Relaxed structures from a DFT study of S on Cu's site at the top of the slip by 1/2[1-10] on (110) in Cu (Fm-3m)

They can include metastable forms and reference structures, such as a clean host or a free molecule. Learned potentials proposed many of the starting structures, and made any amorphous part.

A guest at one site (Cu135S), relaxed in r2SCAN with the slip held:
136
Lattice="5.0568 -7.1514 0 5.0568 7.1514 0 0 -1.7878 21.5596" pbc="T T T"
Cu 3.794 -5.362 0.712
Cu 6.319 -5.362 0.712
Cu 1.264 -1.79 0.709
Cu 3.792 -1.786 0.714
Cu 6.322 -1.786 0.714
Cu 8.849 -1.79 0.709
Cu 3.791 1.786 0.714
Cu 6.323 1.786 0.714
Cu 5.057 -7.151 1.971
Cu 2.529 -3.575 1.972
Cu 5.057 -3.573 1.973
Cu 7.584 -3.575 1.972
Cu 2.526 0 1.974
Cu 5.057 -0.001 1.98
Cu 7.588 0 1.974
Cu 5.057 3.573 1.974
Cu 3.793 -5.362 3.235
Cu 6.32 -5.362 3.235
Cu 1.263 -1.79 3.232
Cu 3.791 -1.788 3.242
Cu 6.322 -1.788 3.242
Cu 8.85 -1.79 3.232
Cu 3.791 1.787 3.241
Cu 6.323 1.787 3.241
Cu 5.057 -7.153 4.485
Cu 2.528 -3.576 4.497
Cu 5.057 -3.576 4.498
Cu 7.585 -3.576 4.497
Cu 2.53 0 4.496
Cu 5.057 0.001 4.506
Cu 7.584 0 4.496
Cu 5.057 3.576 4.498
Cu 3.782 -5.356 5.761
Cu 6.331 -5.356 5.761
Cu 1.274 -1.798 5.76
Cu 3.801 -1.798 5.772
Cu 6.313 -1.798 5.772
Cu 8.84 -1.798 5.76
Cu 3.8 1.799 5.772
Cu 6.313 1.799 5.772
Cu 5.057 -7.154 6.928
Cu 2.528 -3.574 7.03
Cu 5.057 -3.598 7.034
Cu 7.586 -3.574 7.03
Cu 2.56 -0.001 6.998
Cu 5.057 0.002 7.021
Cu 7.553 -0.001 6.998
Cu 5.057 3.597 7.035
Cu 3.759 -5.36 8.323
Cu 6.355 -5.36 8.323
Cu 1.297 -1.792 8.323
Cu 3.809 -1.81 8.334
Cu 6.305 -1.81 8.334
Cu 8.817 -1.792 8.323
Cu 3.808 1.812 8.336
Cu 6.305 1.812 8.336
S 5.057 -7.144 9.251
Cu 2.53 -3.576 9.511
Cu 5.057 -3.609 9.538
Cu 7.584 -3.576 9.511
Cu 2.596 -0.001 9.49
Cu 5.057 0 9.481
Cu 7.517 -0.001 9.49
Cu 5.057 3.605 9.54
Cu 5.057 -5.531 10.931
Cu 5.057 5.536 10.923
Cu 2.559 -1.778 11
Cu 5.057 -1.782 10.978
Cu 7.555 -1.778 11
Cu 2.56 1.778 10.999
Cu 5.057 1.779 10.982
Cu 7.554 1.778 10.999
Cu 3.813 -3.628 12.088
Cu 6.3 -3.628 12.088
Cu 3.813 3.628 12.088
Cu 6.3 3.628 12.088
Cu 3.805 -0.002 12.159
Cu 6.308 -0.002 12.159
Cu 1.317 0.001 12.252
Cu 8.797 0.001 12.252
Cu 5.057 -5.372 13.438
Cu 5.057 -1.816 13.436
Cu 5.057 1.814 13.437
Cu 5.057 5.375 13.436
Cu 2.545 -1.817 13.455
Cu 7.568 -1.817 13.455
Cu 2.545 1.816 13.452
Cu 7.568 1.816 13.452
Cu 3.797 -3.584 14.69
Cu 6.317 -3.584 14.69
Cu 1.273 0 14.726
Cu 3.796 -0.001 14.689
Cu 6.317 -0.001 14.689
Cu 8.841 0 14.726
Cu 3.797 3.584 14.688
Cu 6.316 3.584 14.688
Cu 5.057 -5.365 15.959
Cu 2.531 -1.792 15.964
Cu 5.057 -1.791 15.955
Cu 7.583 -1.792 15.964
Cu 2.532 1.792 15.963
Cu 5.057 1.79 15.956
Cu 7.582 1.792 15.963
Cu 5.057 5.365 15.959
Cu 3.792 -3.577 17.221
Cu 6.321 -3.577 17.221
Cu 1.264 0.001 17.232
Cu 3.792 -0.001 17.217
Cu 6.321 -0.001 17.217
Cu 8.85 0.001 17.232
Cu 3.793 3.577 17.22
Cu 6.32 3.577 17.22
Cu 5.057 -5.361 18.484
Cu 2.527 -1.788 18.485
Cu 5.057 -1.787 18.48
Cu 7.587 -1.788 18.485
Cu 2.529 1.788 18.484
Cu 5.057 1.786 18.481
Cu 7.585 1.788 18.484
Cu 5.057 5.363 18.483
Cu 3.791 -3.573 19.748
Cu 6.322 -3.573 19.748
Cu 3.791 -0.002 19.746
Cu 6.323 -0.002 19.746
Cu 3.795 3.575 19.746
Cu 6.319 3.575 19.746
Cu 1.263 0 19.751
Cu 8.85 0 19.751
Cu 5.057 -5.361 21.008
Cu 2.525 -1.787 21.01
Cu 5.057 -1.787 21.009
Cu 7.589 -1.787 21.01
Cu 2.528 1.787 21.008
Cu 5.057 1.784 21.009
Cu 7.586 1.787 21.008
Cu 5.057 5.364 21.011

A guest at one site (Cu135S), relaxed in r2SCAN with the slip held:
136
Lattice="5.0568 -7.1514 0 5.0568 7.1514 0 0 -1.7878 21.5596" pbc="T T T"
Cu 3.794 -5.364 0.705
Cu 6.321 -5.363 0.712
Cu 1.264 -1.789 0.707
Cu 3.793 -1.788 0.708
Cu 6.321 -1.786 0.708
Cu 8.848 -1.788 0.708
Cu 3.791 1.788 0.705
Cu 6.321 1.787 0.711
Cu 5.058 -7.152 1.97
Cu 2.531 -3.576 1.971
Cu 5.057 -3.575 1.972
Cu 7.585 -3.575 1.972
Cu 2.527 0 1.97
Cu 5.056 0 1.972
Cu 7.586 0 1.972
Cu 5.055 3.575 1.971
Cu 3.792 -5.363 3.225
Cu 6.321 -5.364 3.234
Cu 1.264 -1.788 3.229
Cu 3.792 -1.788 3.234
Cu 6.321 -1.789 3.23
Cu 8.849 -1.788 3.234
Cu 3.793 1.788 3.225
Cu 6.321 1.789 3.237
Cu 5.056 -7.153 4.491
Cu 2.524 -3.572 4.494
Cu 5.055 -3.576 4.494
Cu 7.586 -3.576 4.494
Cu 2.529 -0.001 4.491
Cu 5.062 -0.003 4.495
Cu 7.58 -0.003 4.495
Cu 5.061 3.58 4.494
Cu 3.775 -5.363 5.74
Cu 6.321 -5.365 5.741
Cu 3.81 1.788 5.74
Cu 1.264 -1.788 5.765
Cu 3.792 -1.787 5.759
Cu 6.321 -1.789 5.767
Cu 8.85 -1.787 5.759
Cu 6.321 1.79 5.77
Cu 5.032 -7.19 6.991
Cu 2.523 -3.56 7.019
Cu 5.033 -3.539 6.998
Cu 7.609 -3.539 6.998
Cu 2.553 -0.038 6.991
Cu 5.062 -0.014 7.018
Cu 7.58 -0.014 7.018
Cu 5.062 3.591 7.019
S 6.321 -5.357 8.244
Cu 3.73 -5.364 8.29
Cu 3.855 1.788 8.29
Cu 6.321 1.787 8.33
Cu 1.264 -1.784 8.362
Cu 3.793 -1.789 8.361
Cu 6.321 -1.794 8.366
Cu 8.849 -1.789 8.361
Cu 5.053 -7.085 9.485
Cu 2.53 -3.582 9.499
Cu 5.05 -3.64 9.497
Cu 7.591 -3.64 9.497
Cu 5.056 0.005 9.496
Cu 7.586 0.005 9.496
Cu 2.532 0.066 9.485
Cu 5.056 3.569 9.499
Cu 5.065 -1.82 10.949
Cu 7.577 -1.82 10.949
Cu 2.523 -1.75 10.948
Cu 5.062 5.402 10.948
Cu 5.056 1.785 10.99
Cu 7.586 1.785 10.99
Cu 5.031 -5.367 11.096
Cu 2.554 1.785 11.096
Cu 3.779 -3.554 12.137
Cu 3.809 -0.022 12.145
Cu 6.321 -0.02 12.116
Cu 8.833 -0.022 12.145
Cu 3.806 3.598 12.137
Cu 6.321 3.595 12.111
Cu 6.321 -3.574 12.157
Cu 1.264 -0.001 12.161
Cu 2.527 -1.789 13.441
Cu 5.058 -1.789 13.443
Cu 7.583 -1.789 13.443
Cu 5.058 1.789 13.444
Cu 7.583 1.789 13.444
Cu 5.058 5.362 13.441
Cu 5.053 -5.363 13.497
Cu 2.532 1.789 13.497
Cu 3.791 -3.571 14.694
Cu 6.321 -3.569 14.704
Cu 1.264 -0.009 14.704
Cu 3.793 -0.004 14.696
Cu 6.321 0 14.685
Cu 8.849 -0.004 14.696
Cu 3.794 3.581 14.694
Cu 6.321 3.576 14.685
Cu 5.059 -5.363 15.977
Cu 2.528 -1.79 15.962
Cu 5.056 -1.786 15.961
Cu 7.586 -1.786 15.961
Cu 2.526 1.788 15.977
Cu 5.055 1.788 15.957
Cu 7.587 1.788 15.957
Cu 5.058 5.361 15.962
Cu 3.793 -3.576 17.22
Cu 6.321 -3.57 17.225
Cu 1.264 -0.004 17.225
Cu 3.79 0 17.219
Cu 6.321 0.002 17.215
Cu 8.852 0 17.219
Cu 3.792 3.576 17.22
Cu 6.321 3.573 17.217
Cu 5.058 -5.363 18.489
Cu 2.528 -1.79 18.484
Cu 5.055 -1.784 18.483
Cu 7.587 -1.784 18.483
Cu 2.527 1.788 18.489
Cu 5.055 1.786 18.482
Cu 7.587 1.786 18.482
Cu 5.058 5.361 18.484
Cu 3.793 -3.576 19.744
Cu 6.321 -3.573 19.745
Cu 1.264 -0.001 19.749
Cu 3.789 0.001 19.744
Cu 6.321 0.002 19.744
Cu 8.853 0.001 19.744
Cu 3.792 3.575 19.744
Cu 6.321 3.572 19.743
Cu 5.059 -5.363 21.011
Cu 2.528 -1.789 21.008
Cu 5.056 -1.786 21.007
Cu 7.586 -1.786 21.007
Cu 2.526 1.789 21.011
Cu 5.055 1.787 21.007
Cu 7.587 1.787 21.007
Cu 5.057 5.362 21.008

A guest at one site (Cu135S), relaxed in r2SCAN with the slip held:
136
Lattice="5.0568 -7.1514 0 5.0568 7.1514 0 0 -1.7878 21.5596" pbc="T T T"
Cu 3.792 -5.362 0.707
Cu 6.321 -5.362 0.707
Cu 1.264 -1.788 0.707
Cu 3.791 -1.789 0.706
Cu 6.322 -1.789 0.706
Cu 8.849 -1.788 0.707
Cu 3.79 1.788 0.707
Cu 6.323 1.788 0.707
Cu 5.057 -7.151 1.965
Cu 2.528 -3.576 1.971
Cu 5.057 -3.578 1.968
Cu 7.585 -3.576 1.971
Cu 2.529 0 1.964
Cu 5.057 0 1.968
Cu 7.585 0 1.964
Cu 5.057 3.577 1.966
Cu 3.791 -5.362 3.237
Cu 6.322 -5.362 3.237
Cu 1.264 -1.791 3.236
Cu 3.796 -1.792 3.232
Cu 6.317 -1.792 3.232
Cu 8.849 -1.791 3.236
Cu 3.796 1.793 3.232
Cu 6.317 1.793 3.232
Cu 5.057 -7.153 4.462
Cu 2.528 -3.575 4.497
Cu 5.057 -3.578 4.505
Cu 7.586 -3.575 4.497
Cu 2.539 0 4.479
Cu 5.057 0.001 4.491
Cu 7.575 0 4.479
Cu 5.057 3.576 4.504
Cu 3.781 -5.349 5.763
Cu 6.333 -5.349 5.763
Cu 1.276 -1.804 5.759
Cu 3.79 -1.783 5.764
Cu 6.323 -1.783 5.764
Cu 8.837 -1.804 5.759
Cu 3.791 1.784 5.766
Cu 6.323 1.784 5.766
Cu 2.528 -3.575 7.023
Cu 5.057 -3.556 7.022
Cu 7.586 -3.575 7.023
Cu 2.553 0 7.026
Cu 5.057 0 7.011
Cu 7.561 0 7.026
Cu 5.057 3.556 7.02
S 5.057 -7.151 7.061
Cu 3.792 -1.787 8.326
Cu 6.322 -1.787 8.326
Cu 3.791 1.785 8.329
Cu 6.322 1.785 8.329
Cu 3.774 -5.338 8.377
Cu 6.34 -5.338 8.377
Cu 1.281 -1.811 8.373
Cu 8.832 -1.811 8.373
Cu 5.057 -7.148 9.505
Cu 2.528 -3.576 9.502
Cu 5.057 -3.558 9.492
Cu 7.585 -3.576 9.502
Cu 2.557 -0.001 9.517
Cu 5.057 -0.003 9.475
Cu 7.557 -0.001 9.517
Cu 5.057 3.559 9.49
Cu 5.057 -5.352 10.974
Cu 2.523 -1.792 10.99
Cu 5.057 -1.775 10.983
Cu 7.591 -1.792 10.99
Cu 2.518 1.79 10.988
Cu 5.057 1.773 10.981
Cu 7.595 1.79 10.988
Cu 5.057 5.356 10.97
Cu 3.795 -3.568 12.139
Cu 6.319 -3.568 12.139
Cu 1.261 0 12.13
Cu 3.788 0 12.147
Cu 6.326 0 12.147
Cu 8.853 0 12.13
Cu 3.795 3.568 12.136
Cu 6.319 3.568 12.136
Cu 5.057 -5.362 13.438
Cu 2.523 -1.788 13.448
Cu 5.057 -1.784 13.449
Cu 7.59 -1.788 13.448
Cu 2.524 1.789 13.446
Cu 5.057 1.785 13.449
Cu 7.589 1.789 13.446
Cu 5.057 5.359 13.436
Cu 3.792 -3.575 14.69
Cu 6.322 -3.575 14.69
Cu 1.261 0 14.685
Cu 3.79 0.001 14.696
Cu 6.323 0.001 14.696
Cu 8.853 0 14.685
Cu 3.793 3.575 14.691
Cu 6.32 3.575 14.691
Cu 5.057 -5.362 15.953
Cu 2.526 -1.787 15.956
Cu 5.057 -1.788 15.958
Cu 7.588 -1.787 15.956
Cu 2.527 1.787 15.957
Cu 5.057 1.787 15.96
Cu 7.586 1.787 15.957
Cu 5.057 5.363 15.953
Cu 3.791 -3.574 17.216
Cu 6.323 -3.574 17.216
Cu 1.263 0 17.213
Cu 3.791 -0.001 17.22
Cu 6.323 -0.001 17.22
Cu 8.851 0 17.213
Cu 3.793 3.575 17.217
Cu 6.32 3.575 17.217
Cu 5.057 -5.364 18.476
Cu 2.525 -1.787 18.478
Cu 5.057 -1.787 18.48
Cu 7.588 -1.787 18.478
Cu 2.528 1.787 18.478
Cu 5.057 1.786 18.481
Cu 7.586 1.787 18.478
Cu 5.057 5.364 18.48
Cu 3.792 -3.576 19.741
Cu 6.321 -3.576 19.741
Cu 1.263 0.001 19.742
Cu 3.791 -0.001 19.743
Cu 6.323 -0.001 19.743
Cu 8.851 0.001 19.742
Cu 3.793 3.576 19.743
Cu 6.32 3.576 19.743
Cu 5.057 -5.363 21.003
Cu 2.527 -1.788 21.001
Cu 5.057 -1.789 21.005
Cu 7.586 -1.788 21.001
Cu 2.528 1.788 21.003
Cu 5.057 1.787 21.004
Cu 7.586 1.788 21.003
Cu 5.057 5.365 21.007

A guest at one site (Cu135S), relaxed in r2SCAN with the slip held:
136
Lattice="5.0568 -7.1514 0 5.0568 7.1514 0 0 -1.7878 21.5596" pbc="T T T"
Cu 3.764 -5.364 0.715
S 6.321 -5.362 0.689
Cu 1.264 -1.813 0.715
Cu 3.793 -1.788 0.716
Cu 6.321 -1.763 0.717
Cu 8.849 -1.788 0.716
Cu 3.821 1.788 0.715
Cu 6.321 1.788 0.715
Cu 5.044 -7.17 1.998
Cu 2.53 -3.582 1.987
Cu 5.043 -3.555 2.003
Cu 7.599 -3.555 2.003
Cu 2.541 -0.018 1.998
Cu 5.056 0.005 1.987
Cu 7.586 0.005 1.987
Cu 5.055 3.569 1.987
Cu 1.264 -1.788 3.248
Cu 6.321 -1.786 3.25
Cu 3.783 -5.364 3.274
Cu 6.321 -5.361 3.288
Cu 3.793 -1.789 3.257
Cu 8.849 -1.789 3.257
Cu 3.802 1.788 3.274
Cu 6.321 1.786 3.257
Cu 5.056 -7.153 4.515
Cu 2.525 -3.573 4.517
Cu 5.057 -3.573 4.517
Cu 7.585 -3.573 4.517
Cu 2.529 -0.001 4.515
Cu 5.06 -0.004 4.518
Cu 7.582 -0.004 4.518
Cu 5.06 3.579 4.517
Cu 3.793 -5.364 5.792
Cu 6.321 -5.364 5.789
Cu 1.264 -1.787 5.787
Cu 3.793 -1.788 5.784
Cu 6.321 -1.787 5.789
Cu 8.849 -1.788 5.784
Cu 3.792 1.788 5.792
Cu 6.321 1.787 5.784
Cu 5.057 -7.153 7.028
Cu 2.53 -3.575 7.029
Cu 5.058 -3.575 7.029
Cu 7.584 -3.575 7.029
Cu 2.528 -0.002 7.028
Cu 5.054 0 7.029
Cu 7.588 0 7.029
Cu 5.055 3.576 7.029
Cu 3.795 -5.363 8.342
Cu 6.321 -5.365 8.333
Cu 1.264 -1.79 8.338
Cu 3.792 -1.788 8.34
Cu 6.321 -1.786 8.34
Cu 8.85 -1.788 8.34
Cu 3.79 1.789 8.342
Cu 6.321 1.789 8.336
Cu 5.059 -7.153 9.488
Cu 2.53 -3.576 9.491
Cu 5.06 -3.576 9.49
Cu 7.582 -3.576 9.49
Cu 2.526 -0.001 9.488
Cu 5.055 0.002 9.489
Cu 7.587 0.002 9.489
Cu 5.055 3.575 9.491
Cu 5.055 -5.365 10.973
Cu 2.527 -1.787 10.977
Cu 5.054 -1.786 10.974
Cu 7.588 -1.786 10.974
Cu 2.53 1.786 10.973
Cu 5.056 1.787 10.978
Cu 7.586 1.787 10.978
Cu 5.058 5.364 10.977
Cu 3.793 -3.576 12.127
Cu 6.321 -3.575 12.121
Cu 1.264 0.001 12.13
Cu 3.791 0.001 12.128
Cu 6.321 0 12.128
Cu 8.851 0.001 12.128
Cu 3.792 3.575 12.127
Cu 6.321 3.574 12.129
Cu 5.059 -5.362 13.436
Cu 2.528 -1.788 13.438
Cu 5.056 -1.788 13.435
Cu 7.586 -1.788 13.435
Cu 2.527 1.789 13.436
Cu 5.055 1.787 13.437
Cu 7.587 1.787 13.437
Cu 5.058 5.363 13.438
Cu 3.793 -3.576 14.679
Cu 6.321 -3.574 14.678
Cu 1.264 0.001 14.683
Cu 3.79 0 14.676
Cu 6.321 -0.001 14.681
Cu 8.851 0 14.676
Cu 3.792 3.576 14.679
Cu 6.321 3.574 14.68
Cu 5.057 -5.362 15.947
Cu 2.528 -1.789 15.947
Cu 5.055 -1.788 15.947
Cu 7.587 -1.788 15.947
Cu 2.528 1.79 15.947
Cu 5.054 1.787 15.947
Cu 7.588 1.787 15.947
Cu 5.058 5.363 15.947
Cu 3.793 -3.576 17.206
Cu 6.321 -3.576 17.202
Cu 1.264 0 17.203
Cu 3.792 0 17.199
Cu 6.321 0.001 17.207
Cu 8.85 0 17.199
Cu 3.793 3.576 17.206
Cu 6.321 3.574 17.202
Cu 5.056 -5.361 18.471
Cu 2.528 -1.792 18.469
Cu 5.06 -1.79 18.469
Cu 7.582 -1.79 18.469
Cu 2.529 1.79 18.471
Cu 5.06 1.792 18.469
Cu 7.582 1.792 18.469
Cu 5.057 5.36 18.469
Cu 3.792 -3.575 19.734
Cu 6.321 -3.575 19.741
Cu 1.264 -0.003 19.701
Cu 3.804 0 19.715
Cu 6.321 0.002 19.734
Cu 8.838 0 19.715
Cu 3.793 3.577 19.734
Cu 6.321 3.573 19.74
Cu 5.043 -5.343 20.993
Cu 2.543 -1.81 20.989
Cu 5.056 -1.782 21.002
Cu 7.586 -1.782 21.002
Cu 2.542 1.808 20.993
Cu 5.056 1.783 21.003
Cu 7.586 1.783 21.003
Cu 5.042 5.341 20.989

A guest at one site (Cu135S), relaxed in r2SCAN with the slip held:
136
Lattice="5.0568 -7.1514 0 5.0568 7.1514 0 0 -1.7878 21.5596" pbc="T T T"
Cu 3.778 -5.384 0.733
Cu 6.335 -5.384 0.733
Cu 1.265 -1.794 0.722
Cu 3.778 -1.766 0.737
Cu 6.336 -1.766 0.737
Cu 8.848 -1.794 0.722
Cu 3.792 1.792 0.721
Cu 6.321 1.792 0.721
Cu 5.057 -7.152 1.984
Cu 2.517 -3.576 2.008
Cu 5.057 -3.574 2.019
Cu 7.597 -3.576 2.008
Cu 2.529 -0.001 1.99
Cu 5.057 0.002 1.985
Cu 7.584 -0.001 1.99
Cu 5.057 3.574 1.992
Cu 3.792 -5.365 3.254
Cu 6.322 -5.365 3.254
Cu 1.261 -1.785 3.256
Cu 3.793 -1.785 3.255
Cu 6.321 -1.785 3.255
Cu 8.853 -1.785 3.256
Cu 3.796 1.784 3.256
Cu 6.318 1.784 3.256
Cu 5.057 -7.151 4.517
Cu 2.528 -3.576 4.521
Cu 5.057 -3.576 4.516
Cu 7.586 -3.576 4.521
Cu 2.529 0 4.514
Cu 5.057 0 4.518
Cu 7.585 0 4.514
Cu 5.057 3.575 4.516
Cu 3.793 -5.365 5.781
Cu 6.321 -5.365 5.781
Cu 1.266 -1.788 5.782
Cu 3.793 -1.787 5.782
Cu 6.32 -1.787 5.782
Cu 8.848 -1.788 5.782
Cu 3.79 1.788 5.782
Cu 6.323 1.788 5.782
Cu 5.057 -7.152 7.026
Cu 2.53 -3.576 7.029
Cu 5.057 -3.577 7.022
Cu 7.584 -3.576 7.029
Cu 2.528 0 7.027
Cu 5.057 0.001 7.026
Cu 7.586 0 7.027
Cu 5.057 3.576 7.026
Cu 3.793 -5.364 8.332
Cu 6.32 -5.364 8.332
Cu 1.265 -1.788 8.334
Cu 3.793 -1.788 8.332
Cu 6.321 -1.788 8.332
Cu 8.849 -1.788 8.334
Cu 3.791 1.789 8.333
Cu 6.322 1.789 8.333
Cu 5.057 -7.151 9.488
Cu 2.531 -3.576 9.488
Cu 5.057 -3.576 9.485
Cu 7.583 -3.576 9.488
Cu 2.528 0 9.488
Cu 5.057 0 9.486
Cu 7.586 0 9.488
Cu 5.057 3.576 9.489
Cu 5.057 -5.363 10.975
Cu 2.529 -1.788 10.972
Cu 5.057 -1.789 10.972
Cu 7.585 -1.788 10.972
Cu 2.526 1.788 10.972
Cu 5.057 1.788 10.971
Cu 7.588 1.788 10.972
Cu 5.057 5.364 10.974
Cu 3.793 -3.575 12.128
Cu 6.32 -3.575 12.128
Cu 1.264 0 12.128
Cu 3.792 0 12.126
Cu 6.321 0 12.126
Cu 8.85 0 12.128
Cu 3.791 3.575 12.127
Cu 6.322 3.575 12.127
Cu 5.057 -5.362 13.438
Cu 2.529 -1.788 13.434
Cu 5.057 -1.788 13.434
Cu 7.585 -1.788 13.434
Cu 2.527 1.788 13.431
Cu 5.057 1.787 13.434
Cu 7.587 1.788 13.431
Cu 5.057 5.363 13.434
Cu 3.793 -3.574 14.679
Cu 6.321 -3.574 14.679
Cu 1.263 0 14.679
Cu 3.791 0 14.678
Cu 6.322 0 14.678
Cu 8.85 0 14.679
Cu 3.79 3.575 14.678
Cu 6.323 3.575 14.678
Cu 5.057 -5.363 15.944
Cu 2.528 -1.788 15.947
Cu 5.057 -1.788 15.943
Cu 7.585 -1.788 15.947
Cu 2.529 1.788 15.939
Cu 5.057 1.788 15.945
Cu 7.585 1.788 15.939
Cu 5.057 5.363 15.943
Cu 3.792 -3.574 17.207
Cu 6.322 -3.574 17.207
Cu 1.264 -0.003 17.205
Cu 3.796 -0.002 17.204
Cu 6.317 -0.002 17.204
Cu 8.849 -0.003 17.205
Cu 3.796 3.579 17.204
Cu 6.318 3.579 17.204
Cu 5.057 -5.365 18.441
Cu 2.528 -1.787 18.47
Cu 5.057 -1.787 18.476
Cu 7.586 -1.787 18.47
Cu 2.54 1.788 18.452
Cu 5.057 1.789 18.469
Cu 7.574 1.788 18.452
Cu 5.057 5.361 18.475
Cu 3.778 -3.555 19.727
Cu 6.335 -3.555 19.727
Cu 1.279 -0.022 19.723
Cu 3.792 0.006 19.738
Cu 6.322 0.006 19.738
Cu 8.834 -0.022 19.723
Cu 3.792 3.571 19.739
Cu 6.321 3.571 19.739
S 5.057 -5.364 21.01
Cu 2.528 -1.788 21.01
Cu 5.057 -1.763 21.011
Cu 7.585 -1.788 21.01
Cu 2.557 1.788 21.01
Cu 5.057 1.788 21.01
Cu 7.556 1.788 21.01
Cu 5.057 5.339 21.009
